Relaxed structures: amorphous B64H15Si14O7 at 2.290 g/cm³

A learned potential made each cell by melting and quenching, and DFT then relaxed it at 0 K.

A cell of the glass, at a fixed density (B73H17O8Si16), relaxed in r2SCAN+rVV10:
114
Lattice="10.011 0 0 0 10.011 0 0 0 10.011" pbc="T T T"
Si 0.263 4.877 0.017
B 8.612 2.615 0.228
B 3.5 1.818 0.253
O 4.767 2.535 0.41
B 2.211 4.524 0.428
B 6.588 0.318 0.547
B 4.972 5.859 0.482
B 8.546 0.805 0.587
B 7.059 3.462 0.624
H 5.28 6.996 0.617
B 8.429 7.63 0.648
B 3.222 9.711 0.735
H 7.655 6.754 0.916
B 1.555 0.104 1.112
B 2.309 2.814 1.091
B 5.965 2.044 1.163
B 1.07 1.715 1.345
B 7.772 9.334 1.279
B 3.414 5.609 1.448
B 0.164 7.45 1.476
O 3.841 8.744 1.539
B 2.786 1.289 1.748
B 9.438 1.879 1.701
O 9.583 4.526 1.713
B 8.531 3.482 1.822
H 3.022 6.617 1.95
B 8.973 8.413 2.095
B 0.568 9.137 2.108
B 9.066 0.132 2.151
B 6.507 3.456 2.24
B 2.692 4.131 2.204
H 0.413 6.55 2.227
Si 4.834 4.685 2.565
B 5.752 1.907 2.945
B 4.17 1.054 2.963
Si 0.857 4.558 3.008
Si 4.545 9.111 2.983
B 7.796 9.267 3.027
H 6.608 7.26 3.082
B 8.966 2.223 3.342
B 6.318 8.456 3.459
B 2.778 1.784 3.58
B 7.953 3.526 3.645
B 3.327 3.535 3.831
B 7.836 7.647 3.766
Si 1.465 8.548 3.758
B 8.355 0.663 3.893
B 7.193 1.922 3.966
O 1.607 1.268 4.099
H 3.868 7.396 4.088
B 4.315 2.129 4.225
B 9.788 3.502 4.356
Si 0.622 6.467 4.431
B 8.585 6.344 4.516
B 3.279 8.361 4.54
B 0.387 1.692 4.631
H 2.667 4.103 4.687
H 4.006 9.326 4.731
Si 4.681 4.652 4.924
B 8.391 4.694 4.916
B 6.628 8.496 5.102
Si 6.684 3.482 5.247
B 9.307 0.385 5.335
H 4.625 1.829 5.341
B 7.527 0.94 5.508
B 7.952 7.524 5.68
Si 9.728 8.476 5.821
O 6.528 9.89 5.761
B 0.649 2.927 5.939
H 1.807 3.107 6.126
B 9.67 4.234 6.085
H 5.694 6.436 6.075
B 0.261 1.346 6.355
B 6.299 7.434 6.429
H 3.19 0.596 6.54
Si 3.11 8.048 6.548
B 8.043 4.046 6.578
B 8.667 1.044 6.827
Si 0.936 5.658 6.79
H 1.155 0.751 6.858
B 7.459 2.32 6.868
Si 4.038 5.847 6.941
B 1.176 7.812 7.075
Si 5.674 9.165 7.12
B 9.27 2.822 7.274
H 7.595 4.941 7.354
O 2.467 4.991 7.377
B 3.722 9.932 7.373
Si 7.778 6.797 7.556
B 6.322 1.924 8.076
B 5.023 0.7 8.191
B 0.28 6.992 8.249
Si 8.465 9.634 8.27
B 3.005 4.301 8.694
B 6.619 0.357 8.772
B 4.675 5.126 8.755
O 1.085 2.159 8.942
B 8.781 7.709 8.901
B 1.344 8.073 8.934
B 9.71 3.12 8.953
Si 5.37 3.29 8.984
B 3.656 0.389 9.177
H 7.11 5.547 9.282
H 2.815 6.724 9.346
B 2.326 2.852 9.359
B 2.049 9.521 9.438
O 9.457 0.385 9.499
H 5.189 8.438 9.463
B 0.886 0.806 9.586
B 5.277 9.627 9.613
B 7.139 1.83 9.814
B 6.226 4.908 9.815
B 3.357 5.714 9.755
B 0.129 7.004 9.878

A cell of the glass, at a fixed density (B73H17O8Si16), relaxed in r2SCAN+rVV10:
114
Lattice="10.011 0 0 0 10.011 0 0 0 10.011" pbc="T T T"
O 2.497 4.608 0.113
B 3.569 2.478 0.239
B 8.902 5.008 0.405
B 9.764 9.959 0.49
B 6.205 6.328 0.638
H 2.252 0.198 0.733
Si 8.088 3.044 0.659
B 1.541 7.782 0.703
Si 5.567 9.84 0.724
B 5.644 4.685 0.829
Si 3.868 7.958 0.859
B 1.333 9.476 0.91
B 4.927 1.816 0.968
B 7.975 6.468 0.975
B 4.541 5.963 1.139
B 6.137 3.075 1.322
B 8.48 9.794 1.562
Si 2.173 3.994 1.717
H 8.229 0.949 1.806
B 9.397 5.853 1.906
B 3.397 2.316 1.952
B 0.914 6.671 1.971
Si 9.822 3.765 2.062
B 6.913 9.233 2.182
B 1.46 8.377 2.258
B 0.168 9.667 2.256
H 2.714 1.471 2.452
Si 6.476 7.297 2.541
B 5.07 2.423 2.607
B 3.746 5.316 2.626
B 4.461 6.954 2.614
B 5.641 4.066 2.731
H 0.444 0.62 2.932
B 8.368 6.815 2.912
B 8.58 8.726 2.928
B 1.992 5.607 3.045
B 3.15 8.18 2.996
B 3.934 3.632 3.093
H 7.65 2.514 3.213
H 5.414 1.559 3.329
B 1.63 7.268 3.476
H 3.566 9.155 3.538
B 8.957 5.371 3.566
O 6.456 4.674 3.683
B 3.291 6.581 3.749
Si 7.339 0.003 3.975
Si 0.209 2.476 4.14
B 7.852 1.938 4.23
H 3.425 3.477 4.18
B 9.163 7.751 4.24
O 0.655 7.531 4.565
Si 1.474 4.482 4.77
H 4.891 2.08 4.893
B 9.331 4.569 5.03
B 6.402 4.364 5.108
H 4.533 9.505 5.33
O 8.459 7.58 5.406
H 2.838 1.618 5.543
B 8.759 2.805 5.511
Si 4.094 6.264 5.481
B 5.429 2.842 5.596
B 7.109 2.785 5.638
Si 5.948 9.108 5.561
H 2.27 9.333 5.811
B 7.936 4.201 6.043
B 4.852 4.52 5.961
B 0.94 7.166 6.023
Si 9.873 1.303 6.144
B 0.2 5.538 6.288
B 5.847 7.279 6.41
B 1.857 5.572 6.527
B 6.108 5.573 6.465
B 9.191 7.262 6.52
B 2.737 7.02 6.657
B 1.938 8.579 6.675
Si 3.163 1.833 6.981
B 0.251 8.52 7.05
B 6.172 2.301 7.107
B 4.618 3.148 7.059
B 9.078 9.704 7.123
Si 6.43 0.391 7.408
H 3.864 0.601 7.457
O 8.164 4.401 7.503
H 5.01 7.654 7.462
B 5.093 4.669 7.646
O 8.439 6.717 7.598
H 0.854 3.603 7.685
B 9.174 5.417 7.742
B 6.986 6.595 7.662
B 0.828 4.788 7.804
B 6.164 8.063 7.875
Si 1.184 1.244 8.015
B 2.887 8.12 8.047
B 2.906 6.168 8.124
H 3.912 8.711 8.126
B 6.89 4.768 8.244
B 1.362 9.22 8.16
B 5.785 3.326 8.369
O 4.102 5.362 8.497
B 8.099 9.937 8.451
B 6.45 9.293 9.028
B 0.037 5.408 9.235
Si 9.203 1.46 9.296
B 1.694 5.485 9.254
H 2.775 2.143 9.448
B 6.675 7.428 9.397
B 2.505 7.176 9.468
B 0.48 8.637 9.556
B 0.664 6.864 9.75
B 8.628 8.927 9.782
B 5.078 3.225 9.88
B 4.005 4.699 9.881
B 7.232 5.056 9.916
O 8.059 7.578 9.971

A cell of the glass, at a fixed density (B73H17O8Si16), relaxed in r2SCAN+rVV10:
114
Lattice="10.011 0 0 0 10.011 0 0 0 10.011" pbc="T T T"
B 6.942 2.635 0.032
B 4.501 6.583 0.071
H 1.683 9.963 0.143
Si 5.019 1.618 0.167
Si 3.717 3.515 0.257
B 4.905 8.358 0.292
Si 7.843 5.706 0.358
Si 9.535 7.426 0.483
B 1.843 3.148 0.637
B 3.229 7.644 0.559
B 8.713 0.711 0.733
Si 0.171 4.39 0.678
B 6.113 6.814 0.786
B 7.881 9.064 0.824
O 7.985 1.996 1.067
H 0.708 5.713 1.063
B 1.998 0.179 1.291
H 2.524 5.337 1.262
B 5.049 5.608 1.387
B 3.416 6.083 1.397
B 6.398 8.363 1.393
Si 6.098 3.876 1.467
B 3.363 9.07 1.451
B 1.578 1.807 1.613
B 9.288 9.18 1.723
B 5.096 9.484 1.745
B 0.304 0.65 1.81
O 5.349 0.917 1.752
B 8.05 4.491 2.006
B 1.172 3.372 2.234
B 3.11 7.553 2.44
B 8.072 2.681 2.47
B 9.975 7.836 2.549
B 5.954 6.838 2.605
B 0.871 9.348 2.606
B 9.485 3.641 2.714
B 0.225 2.059 2.789
H 1.867 4.074 2.894
B 4.149 6.102 2.95
H 3.026 2.269 3.015
B 5.796 8.596 3.043
B 4.072 8.991 3.032
B 5.388 1.547 3.147
B 1.642 7.93 3.104
B 5.385 3.188 3.165
Si 7.19 5.571 3.457
B 4.679 7.492 3.647
B 0.255 0.658 3.749
B 3.958 2.423 3.726
B 6.893 2.352 3.799
H 9.585 4.122 3.809
H 0.58 5.726 3.798
B 0.503 6.901 3.895
O 6.679 9.311 3.967
O 8.838 0.274 4.097
O 3.66 5.214 4.1
O 3.407 9.837 4.082
B 8.879 7.46 4.202
B 8.093 9.011 4.258
B 1.958 9.395 4.317
B 6.144 0.622 4.382
B 6.152 4.151 4.352
B 4.417 3.976 4.473
O 8.164 6.292 4.515
B 4.317 0.922 4.65
B 1.804 7.624 4.749
H 4.716 7.444 4.845
H 2.241 2.58 5.289
B 3.417 2.571 5.37
B 0.909 0.348 5.492
B 6.987 3.194 5.499
Si 2.861 6.144 5.455
B 9.002 0.106 5.567
B 6.994 1.547 5.566
B 0.213 7.552 5.571
H 8.054 3.581 5.839
B 8.614 8.422 5.783
B 5.571 4.156 5.914
B 1.614 8.835 5.927
B 5.534 0.641 6.014
H 1.238 1.299 6.125
O 8.255 1.133 6.267
H 0.178 6.67 6.369
B 0.038 9.088 6.412
H 7.824 7.882 6.483
H 5.722 9.583 6.516
Si 1.359 4.768 6.587
H 8.714 5.233 6.589
B 4.249 1.613 6.652
B 5.916 2.29 6.806
B 4.29 3.306 6.843
B 3.723 6.771 7.181
B 9.525 4.77 7.345
B 8.596 1.731 7.549
Si 2.862 8.577 7.5
B 2.591 3.768 7.662
Si 5.807 5.068 7.661
B 8.558 3.38 7.922
B 7.066 2.555 8.214
B 2.692 5.521 8.16
Si 3.413 0.744 8.25
Si 0.02 8.75 8.362
B 3.96 4.268 8.48
B 4.321 5.997 8.523
H 7.45 7.578 8.659
Si 1.76 2.321 8.848
Si 9.862 0.944 8.904
B 7.288 4.119 8.885
B 6.655 1.163 9.035
B 9.06 4.632 8.967
B 8.203 8.395 9.126
Si 1.773 7.162 9.184
H 5.134 8.839 9.242
B 7.74 9.985 9.404

A cell of the glass, at a fixed density (B73H17O8Si16), relaxed in r2SCAN+rVV10:
114
Lattice="10.011 0 0 0 10.011 0 0 0 10.011" pbc="T T T"
B 1.215 4.409 0.19
H 9.328 6.564 0.223
H 6.341 8.443 0.214
H 7.868 0.249 0.409
H 2.867 6.792 0.441
B 1.212 2.674 0.549
B 7.825 1.428 0.64
B 7.272 7.8 0.617
B 9.422 2.36 0.745
O 1.025 8.543 0.779
B 5.936 1.827 0.908
B 7.134 4.496 0.892
H 6.656 6.633 1.029
Si 4.551 9.732 1.12
B 4.999 3.417 1.179
O 5.829 4.586 1.291
B 2.732 0.371 1.737
B 2.315 2.063 1.686
O 8.113 4.313 1.853
B 1.362 9.329 1.879
B 0.516 2.591 2.122
Si 0.913 4.743 2.111
H 0.253 0.092 2.182
B 3.627 3.094 2.207
H 4.197 6.613 2.213
B 6.661 7.1 2.249
B 7.503 8.509 2.176
B 7.254 1.335 2.272
B 5.112 2.305 2.617
B 5.709 8.781 2.556
B 5.067 7.093 2.882
B 3.381 1.529 2.97
H 1.111 8.549 3.017
B 7.896 3.791 3.115
B 7.081 9.895 3.063
O 7.603 2.376 3.229
Si 2.97 4.676 3.264
B 0.194 9.44 3.278
B 8.022 7.234 3.405
Si 9.61 6.037 3.534
B 8.592 8.95 3.453
B 0.518 2.054 3.748
B 6.293 2.942 3.721
B 6.447 6.139 3.669
H 3.474 8.726 3.929
B 4.616 8.398 3.963
B 6.862 4.524 4.229
B 2.336 1.328 4.383
H 0.652 6.733 4.375
B 0.724 0.479 4.504
B 8.743 4.568 4.608
B 5.209 6.865 4.551
B 5.824 9.696 4.633
B 7.664 9.844 4.697
Si 1.83 3.265 4.835
B 9.817 3.242 4.893
B 8.273 8.141 4.968
O 5.154 0.826 5.094
B 9.522 1.619 5.223
B 6.793 7.101 5.284
O 8.113 1.11 5.424
H 4.815 6.053 5.356
Si 3.572 4.972 5.464
B 5.344 8.243 5.506
B 1.97 0.179 5.66
B 6.28 3.38 5.691
B 6.92 8.762 5.791
B 7.395 4.858 5.86
B 5.336 1.588 6.248
B 2.311 1.77 6.167
B 7.172 1.942 6.316
O 6.952 6.095 6.262
B 0.667 0.974 6.433
B 0.532 2.737 6.392
B 9.036 4.224 6.372
Si 9.64 7.642 6.392
H 4.633 8.292 6.446
B 4.687 3.557 6.528
H 0.501 6.087 6.619
Si 1.816 8.48 6.734
B 7.547 3.511 6.92
B 3.708 2.103 7.039
Si 3.128 6.559 7.241
B 9.616 5.594 7.408
H 4.209 9.655 7.575
B 4.626 0.74 7.737
B 0.291 3.826 7.662
Si 7.114 9.175 7.675
H 8.719 9.538 7.69
B 6.41 0.992 7.788
B 7.672 2.292 8.033
B 8.624 6.925 7.953
B 3.856 3.471 8.147
Si 9.939 0.436 8.247
B 5.281 4.354 8.222
Si 2.333 4.691 8.402
Si 5.314 6.386 8.525
B 6.817 3.747 8.632
B 7.084 7.466 8.664
B 3.794 1.842 8.756
B 0.386 4.902 8.885
B 9.871 6.511 9.014
H 0.914 7.124 8.978
B 8.884 1.957 9.179
B 6.676 1.988 9.306
Si 1.565 9.006 9.262
B 5.197 1.118 9.38
B 0.066 3.283 9.384
B 5.017 2.945 9.515
O 7.562 4.502 9.616
B 8.622 7.534 9.596
H 9.122 8.626 9.636
Si 2.353 1.148 9.84
Si 3.844 7.702 9.767

A cell of the glass, at a fixed density (B71H17O8Si15), relaxed in r2SCAN+rVV10:
111
Lattice="9.8896 0 0 0 9.8896 0 0 0 9.8896" pbc="T T T"
B 7.904 2.08 0.004
Si 0.962 6.25 0.12
B 9.861 8.707 0.155
B 6.563 8.031 0.272
B 6.798 3.398 0.387
B 0.989 1.437 0.496
B 9.631 4.535 0.472
Si 4.041 6.004 0.63
B 2.322 2.608 0.942
B 0.675 3.139 0.931
B 3.511 9.748 0.852
O 6.033 0.9 1.023
O 8.311 1.42 1.234
H 9.687 8.606 1.315
B 4.706 0.774 1.53
B 2.264 0.919 1.502
B 5.388 7.628 1.537
H 9.121 4.926 1.566
B 9.618 1.838 1.728
H 5.208 6.448 1.912
Si 2.284 6.205 2.035
B 7.03 8.096 1.974
B 7.173 1.039 2.089
B 6.659 3.599 2.077
B 4.325 8.867 2.065
B 9.722 3.827 2.231
B 2.489 9.212 2.215
O 4.419 1.893 2.361
B 2.916 2.171 2.542
Si 1.848 3.936 2.603
H 4.541 5.019 2.731
O 6.787 2.227 2.843
O 9.691 1.34 2.998
B 1.962 7.887 3.013
B 5.74 8.552 2.976
B 7.211 9.562 3.038
B 5.411 2.631 3.08
B 5.449 4.354 3.082
Si 7.832 6.677 3.078
B 2.237 0.737 3.237
B 7.149 4.813 3.233
O 9.496 6.694 3.225
H 9.707 8.93 3.25
B 8.57 3.862 3.43
B 0.23 7.773 3.829
B 0.666 0.818 3.86
B 4.521 9.147 3.903
B 2.897 9.147 4.196
H 5.073 0.439 4.352
H 1.653 4.777 4.397
B 9.241 9.218 4.446
B 6.083 9.471 4.415
B 4.963 3.33 4.511
O 7.436 7.193 4.626
B 6.039 4.638 4.663
B 1.773 7.714 4.688
B 7.697 0.143 4.751
H 3.832 3.471 4.849
B 2.111 0.711 4.939
B 9.073 3.191 4.913
B 7.708 4.257 4.983
H 2.063 6.634 5.063
H 5.618 5.638 5.266
B 0.495 0.161 5.466
H 2.707 1.559 5.509
B 8.67 1.701 5.544
Si 0.892 4.011 5.461
B 0.366 8.303 5.549
B 6.239 3.123 5.641
H 3.755 6.127 5.727
Si 7.328 6.034 5.754
B 1.941 9.115 5.808
B 7.05 1.536 5.88
H 1.926 3.117 6.001
B 6.638 9.721 6.039
B 7.902 3.033 6.285
O 9.607 0.944 6.403
H 3.693 3.77 7.008
Si 3.571 6.651 7.102
Si 5.089 3.31 7.219
Si 0.129 5.104 7.326
Si 9.741 7.469 7.293
B 6.807 6.914 7.371
B 6.375 8.675 7.363
B 6.424 0.715 7.49
B 8.494 3.784 7.744
Si 2.621 8.838 7.731
B 5.205 7.457 7.756
B 9.415 0.778 7.852
H 1.605 2.153 7.982
B 7.903 7.948 8.021
B 5.189 1.573 8.334
Si 2.29 5.159 8.363
H 3.956 1.126 8.543
B 7.757 0.925 8.589
B 8.964 2.282 8.553
Si 6.823 4.629 8.639
B 0.772 1.676 8.688
B 5.353 8.789 8.832
B 8.821 9.267 8.782
B 1.085 8.092 8.857
B 7.107 9.196 8.917
B 0.652 0.004 9.032
B 3.944 9.693 9.045
B 6.981 6.571 9.111
B 5.353 3.158 9.225
B 8.448 3.679 9.494
B 5.317 7.124 9.497
B 6.238 1.771 9.743
Si 3.555 3.791 9.788
H 7.956 6.249 9.777

A cell of the glass, at a fixed density (B73H17O8Si16), relaxed in r2SCAN+rVV10:
114
Lattice="10.011 0 0 0 10.011 0 0 0 10.011" pbc="T T T"
B 8.543 3.428 0.052
B 6.401 5.356 0.091
B 2.687 3.058 0.177
B 4.609 5.482 0.159
B 7.903 9.266 0.245
Si 3.779 9.793 0.413
B 5.76 2.667 0.639
B 6.979 3.855 0.645
B 4.137 3.718 0.696
B 9.804 2.343 0.946
B 9.825 4.219 0.864
B 6.008 6.852 0.87
B 0.57 9.412 0.885
B 10 7.714 0.953
H 6.878 8.984 0.991
B 1.906 0.332 1.091
B 1.854 7.424 1.242
B 1.575 2.195 1.33
B 2.014 5.608 1.317
B 9.04 9.123 1.471
Si 5.228 1.075 1.59
B 2.699 3.917 1.743
B 3.843 5.169 1.682
B 2.677 8.815 1.8
B 6.413 3.062 2.263
B 0.636 6.802 2.341
B 8.817 7.624 2.361
Si 9.749 5.046 2.618
B 5.641 6.726 2.569
Si 9.026 1.336 2.69
H 5.57 3.716 2.801
B 7.439 6.536 2.75
O 4.553 5.601 2.856
B 2.087 2.862 2.958
B 5.431 8.357 3.136
B 5.455 9.992 3.149
Si 1.827 0.89 3.156
O 8.012 5.291 3.174
H 3.193 2.506 3.332
B 8.783 9.221 3.26
B 7.48 2.382 3.379
Si 3.54 9.383 3.72
B 0.196 0.049 3.97
Si 0.354 7.99 3.975
H 5.953 0.57 4.11
B 6.173 7.219 4.145
Si 1.011 4.017 4.228
H 2.632 7.123 4.16
B 4.184 5.191 4.304
Si 7.007 9.139 4.259
H 6.936 1.978 4.389
Si 7.33 4.106 4.427
H 7.307 7.116 4.607
B 3.149 6.418 4.958
H 0.185 0.338 5.123
B 2.6 4.782 5.141
B 4.97 6.457 5.145
H 4.065 2.602 5.208
H 8.39 1.045 5.445
B 5.509 4.773 5.415
B 4.03 3.757 5.488
H 5.606 1.377 5.723
Si 9.226 4.434 5.738
Si 9.73 6.872 6.025
H 1.183 1.702 6.114
Si 3.724 8.95 6.197
B 6.938 9.329 6.238
B 3.834 7.006 6.416
B 8.047 0.7 6.534
B 2.431 5.933 6.509
B 6.214 0.883 6.624
H 2.4 9.452 6.649
B 2.907 4.248 6.841
B 5.278 6.037 6.762
B 4.712 4.368 7.052
O 1.113 6.43 7.123
Si 8.646 8.74 7.141
B 0.798 1.993 7.205
B 5.41 9.389 7.242
B 9.692 3.314 7.317
O 6.413 6.66 7.406
B 6.702 8.11 7.532
B 9.056 1.638 7.56
B 3.74 5.759 7.651
B 1.782 3.282 7.811
Si 6.555 2.344 7.933
H 0.241 9.576 7.946
H 2.523 0.509 8.036
H 4.326 1.459 8.136
O 5.391 3.608 8.128
B 5.314 0.797 8.188
B 8.839 4.496 8.218
B 0.23 0.709 8.319
B 8.315 2.924 8.421
B 1.812 1.371 8.458
B 0.813 6.312 8.633
Si 7.566 6.039 8.68
B 7.991 8.061 8.926
H 1.566 8.654 8.909
O 3.601 6.091 9.131
O 1.863 3.801 9.21
B 5.354 9.421 9.191
B 8.944 1.536 9.46
B 9.607 5.291 9.478
B 9.469 7.04 9.461
B 5.462 4.02 9.604
B 1.106 7.78 9.571
B 6.276 1.124 9.668
O 7.735 0.687 9.796
B 1.235 4.95 9.824
B 2.241 6.399 9.771
B 0.733 1.038 9.935
B 2.538 1.45 10.008
B 6.45 8.278 9.953
